Relaxed structures: Fm-3m LiF(100) on P-43m Cu3TaSe4(100)

8 cells of LiF(100) on 2 of Cu3TaSe4(100), with [010] along [011]; the film is strained by +0.2% and +0.2% in the plane and +0.1% along its normal. The learned potential PET-MAD placed the film on the substrate, for up to three pairs of terminations. DFT then relaxed up to 6 Å on each side of the interface, with the rest of the substrate held and the rest of the film rigid, and the same atoms of each slab alone.

The interface (24 Cu, 72 F, 72 Li, 32 Se and 8 Ta atoms), relaxed in r2SCAN+rVV10:
208
Lattice="5.6194 5.6194 0 -5.6194 5.6194 0 0 0 53.76" pbc="T T F"
Cu 2.8 2.812 7.002
Se 1.371 1.375 8.131
Se -1.388 4.231 8.095
Se 4.24 4.24 8.13
Se 1.387 7.006 8.091
Ta 2.807 8.429 9.427
Cu -0.005 2.867 9.528
Cu -2.756 5.614 9.524
Cu 2.743 5.622 9.526
Cu 0 8.363 9.525
Ta 2.806 2.809 9.577
Se 4.202 7.028 10.888
Se 1.407 9.823 10.89
Se 1.39 4.224 10.967
Se -1.399 7.009 10.964
Cu -2.81 2.81 12.325
Cu 2.81 2.81 12.325
Se 1.397 1.397 13.722
Se -1.397 4.222 13.722
Se 4.222 4.222 13.722
Se 1.397 7.017 13.722
Ta -2.81 2.81 15.135
Cu 0 2.81 15.135
Ta 2.81 2.81 15.135
Cu -2.81 5.619 15.135
Cu 2.81 5.619 15.135
Cu 0 8.429 15.135
Se -1.397 1.397 16.547
Se -4.222 4.222 16.547
Se 1.397 4.222 16.547
Se -1.397 7.017 16.547
Cu -2.81 2.81 17.944
Cu 2.81 2.81 17.944
Se 1.397 1.397 19.341
Se -1.397 4.222 19.341
Se 4.222 4.222 19.341
Se 1.397 7.017 19.341
Ta -2.81 2.81 20.754
Cu 0 2.81 20.754
Ta 2.81 2.81 20.754
Cu -2.81 5.619 20.754
Cu 2.81 5.619 20.754
Cu 0 8.429 20.754
Se -1.397 1.397 22.166
Se -4.222 4.222 22.166
Se 1.397 4.222 22.166
Se -1.397 7.017 22.166
Cu 2.807 8.427 23.529
Cu 2.804 2.807 23.584
Se -1.399 4.231 24.905
Se 1.377 7.01 24.9
Se 1.395 1.41 24.985
Se 4.197 4.214 24.988
Cu -2.761 5.63 26.344
Cu 2.732 5.614 26.348
Cu -0.022 8.367 26.344
Ta 2.794 8.433 26.289
Ta 2.795 2.812 26.441
Cu -0.007 2.869 26.351
Se 4.216 7.005 27.723
Se 1.362 9.862 27.711
Se 1.373 4.231 27.792
Se -1.404 7.01 27.791
Cu 2.775 8.425 28.878
Li 1.343 1.43 30.849
F -0.104 2.82 30.847
Li 1.339 4.212 30.802
Li 4.12 4.205 30.846
F -2.887 5.603 30.846
F 2.732 5.655 30.847
Li -1.498 7.046 30.799
F -0.052 8.438 30.845
F 2.734 8.435 30.809
F 2.732 2.817 30.863
Li -1.409 4.299 30.94
F -0.077 5.627 30.874
F 5.542 5.628 30.852
Li 1.252 6.961 30.936
Li 4.205 6.963 30.907
Li 1.261 9.907 30.897
F 1.321 1.41 32.84
Li -0.067 2.82 32.829
Li 2.729 2.82 32.819
F 1.323 4.226 32.842
F 4.139 4.227 32.84
Li -2.89 5.642 32.827
Li 2.728 5.617 32.828
Li 5.54 5.627 32.847
F -1.482 7.031 32.841
F 4.13 7.039 32.846
Li -0.093 8.438 32.828
F 1.332 9.837 32.844
F -1.492 4.216 32.854
Li -0.081 5.629 32.854
F 1.333 7.042 32.853
Li 2.73 8.439 32.892
Li 1.325 1.417 34.828
F -0.081 2.819 34.831
F 2.728 2.82 34.829
Li -1.485 4.227 34.838
Li 1.326 4.221 34.827
Li 4.129 4.222 34.829
F -2.892 5.629 34.831
F -0.081 5.629 34.832
F 2.729 5.629 34.831
F 5.539 5.629 34.831
Li -1.491 7.037 34.828
Li 1.32 7.032 34.839
Li 4.135 7.031 34.837
F -0.081 8.44 34.831
F 2.729 8.439 34.839
Li 1.319 9.847 34.836
F 1.322 1.415 36.82
Li -0.083 2.82 36.82
Li 2.727 2.82 36.82
F -1.487 4.225 36.82
F 1.322 4.225 36.82
F 4.132 4.225 36.82
Li -2.892 5.63 36.82
Li -0.083 5.63 36.82
Li 2.727 5.63 36.82
Li 5.537 5.63 36.82
F -1.488 7.035 36.82
F 1.322 7.035 36.82
F 4.132 7.035 36.82
Li -0.083 8.439 36.82
Li 2.727 8.439 36.82
F 1.322 9.844 36.82
Li 1.322 1.415 38.805
F -0.083 2.82 38.805
F 2.727 2.82 38.805
Li -1.487 4.225 38.805
Li 1.322 4.225 38.805
Li 4.132 4.225 38.805
F -2.892 5.63 38.805
F -0.083 5.63 38.805
F 2.727 5.63 38.805
F 5.537 5.63 38.805
Li -1.488 7.035 38.805
Li 1.322 7.035 38.805
Li 4.132 7.035 38.805
F -0.083 8.439 38.805
F 2.727 8.439 38.805
Li 1.322 9.844 38.805
F 1.322 1.415 40.79
Li -0.083 2.82 40.79
Li 2.727 2.82 40.79
F -1.487 4.225 40.79
F 1.322 4.225 40.79
F 4.132 4.225 40.79
Li -2.892 5.63 40.79
Li -0.083 5.63 40.79
Li 2.727 5.63 40.79
Li 5.537 5.63 40.79
F -1.488 7.035 40.79
F 1.322 7.035 40.79
F 4.132 7.035 40.79
Li -0.083 8.439 40.79
Li 2.727 8.439 40.79
F 1.322 9.844 40.79
Li 1.322 1.415 42.776
F -0.083 2.82 42.776
F 2.727 2.82 42.776
Li -1.487 4.225 42.776
Li 1.322 4.225 42.776
Li 4.132 4.225 42.776
F -2.892 5.63 42.776
F -0.083 5.63 42.776
F 2.727 5.63 42.776
F 5.537 5.63 42.776
Li -1.488 7.035 42.776
Li 1.322 7.035 42.776
Li 4.132 7.035 42.776
F -0.083 8.439 42.776
F 2.727 8.439 42.776
Li 1.322 9.844 42.776
F 1.325 1.415 44.763
Li -0.078 2.822 44.774
Li 2.731 2.822 44.774
F -1.485 4.224 44.763
F 1.325 4.224 44.763
F 4.135 4.224 44.763
Li -2.888 5.631 44.774
Li -0.078 5.631 44.774
Li 2.731 5.631 44.774
Li 5.541 5.631 44.774
F -1.485 7.034 44.763
F 1.325 7.034 44.763
F 4.135 7.034 44.763
Li -0.078 8.441 44.774
Li 2.731 8.441 44.774
F 1.325 9.844 44.763
Li 1.324 1.413 46.705
Li -1.486 4.223 46.705
Li 1.324 4.223 46.705
Li 4.133 4.223 46.705
Li -1.486 7.033 46.705
Li 1.324 7.033 46.705
Li 4.133 7.033 46.705
Li 1.324 9.842 46.705
F -0.078 2.82 46.787
F 2.732 2.82 46.787
F -2.888 5.629 46.787
F -0.078 5.629 46.787
F 2.732 5.629 46.787
F 5.542 5.629 46.787
F -0.078 8.439 46.787
F 2.732 8.439 46.787

The strained slab of Fm-3m LiF(100) alone (72 F and 72 Li atoms), relaxed in r2SCAN+rVV10:
144
Lattice="5.6194 5.6194 0 -5.6194 5.6194 0 0 0 30.24" pbc="T T F"
Li 1.315 1.416 7.213
F -0.09 2.822 7.153
F 2.719 2.822 7.153
Li -1.496 4.226 7.211
Li 1.312 4.226 7.213
Li 4.122 4.225 7.213
F -2.9 5.632 7.153
F -0.091 5.631 7.153
F 2.719 5.632 7.153
F 5.529 5.632 7.153
Li -1.498 7.036 7.213
Li 1.314 7.036 7.211
Li 4.124 7.035 7.211
F -0.091 8.442 7.153
F 2.719 8.442 7.152
Li 1.312 9.845 7.211
Li -0.093 2.822 9.149
Li 2.717 5.632 9.15
Li -0.093 8.442 9.149
F 1.314 1.418 9.163
Li 2.717 2.822 9.153
F -1.496 4.227 9.163
F 1.314 4.227 9.163
F 4.123 4.227 9.163
Li -2.902 5.631 9.151
Li -0.093 5.632 9.153
Li 5.527 5.632 9.153
F -1.496 7.037 9.163
F 1.314 7.037 9.163
F 4.124 7.037 9.163
Li 2.717 8.442 9.151
F 1.314 9.847 9.163
Li 1.312 1.419 11.149
F -0.091 2.823 11.149
F 2.718 2.823 11.149
Li -1.498 4.227 11.149
Li 1.311 4.228 11.149
F -2.901 5.633 11.149
F -0.092 5.633 11.148
F 2.718 5.633 11.149
F 5.528 5.633 11.149
Li -1.499 7.037 11.149
Li 1.312 7.037 11.149
Li 4.122 7.037 11.148
F -0.092 8.443 11.149
F 2.718 8.443 11.149
Li 1.311 9.847 11.149
Li 4.121 4.227 11.15
F 1.312 1.419 13.137
Li -0.093 2.824 13.137
Li 2.717 2.824 13.137
F -1.498 4.229 13.137
F 1.312 4.229 13.137
F 4.122 4.229 13.137
Li -2.902 5.633 13.137
Li -0.093 5.633 13.137
Li 2.717 5.634 13.137
Li 5.527 5.633 13.137
F -1.498 7.038 13.137
F 1.312 7.038 13.137
F 4.122 7.038 13.137
Li -0.093 8.443 13.137
Li 2.717 8.443 13.137
F 1.312 9.848 13.137
Li 1.312 1.419 15.123
F -0.093 2.824 15.123
F 2.717 2.824 15.123
Li -1.498 4.229 15.123
Li 1.312 4.229 15.123
Li 4.122 4.229 15.123
F -2.902 5.633 15.123
F -0.093 5.633 15.123
F 2.717 5.634 15.123
F 5.527 5.633 15.123
Li -1.498 7.038 15.123
Li 1.312 7.038 15.123
Li 4.122 7.038 15.123
F -0.093 8.443 15.123
F 2.717 8.443 15.123
Li 1.312 9.848 15.123
F 1.312 1.419 17.108
Li -0.093 2.824 17.108
Li 2.717 2.824 17.108
F -1.498 4.229 17.108
F 1.312 4.229 17.108
F 4.122 4.229 17.108
Li -2.902 5.633 17.108
Li -0.093 5.633 17.108
Li 2.717 5.634 17.108
Li 5.527 5.633 17.108
F -1.498 7.038 17.108
F 1.312 7.038 17.108
F 4.122 7.038 17.108
Li -0.093 8.443 17.108
Li 2.717 8.443 17.108
F 1.312 9.848 17.108
Li 1.312 1.419 19.094
F -0.093 2.824 19.094
F 2.717 2.824 19.094
Li -1.498 4.229 19.094
Li 1.312 4.229 19.094
Li 4.122 4.229 19.094
F -2.902 5.633 19.094
F -0.093 5.633 19.094
F 2.717 5.634 19.094
F 5.527 5.633 19.094
Li -1.498 7.038 19.094
Li 1.312 7.038 19.094
Li 4.122 7.038 19.094
F -0.093 8.443 19.094
F 2.717 8.443 19.094
Li 1.312 9.848 19.094
F 1.315 1.418 21.08
Li -0.089 2.825 21.091
Li 2.721 2.825 21.091
F -1.495 4.228 21.08
F 1.315 4.228 21.08
F 4.124 4.228 21.08
Li -2.898 5.635 21.091
Li -0.089 5.635 21.091
Li 2.721 5.635 21.091
Li 5.531 5.635 21.091
F -1.495 7.038 21.08
F 1.315 7.038 21.08
F 4.124 7.038 21.08
Li -0.089 8.445 21.091
Li 2.721 8.445 21.091
F 1.315 9.848 21.08
Li 1.313 1.417 23.023
Li -1.496 4.227 23.023
Li 1.313 4.227 23.023
Li 4.123 4.227 23.023
Li -1.496 7.036 23.023
Li 1.313 7.036 23.023
Li 4.123 7.036 23.023
Li 1.314 9.846 23.023
F -0.088 2.823 23.105
F 2.722 2.823 23.105
F -2.898 5.633 23.105
F -0.088 5.633 23.105
F 2.722 5.633 23.105
F 5.531 5.633 23.105
F -0.088 8.443 23.105
F 2.722 8.443 23.105
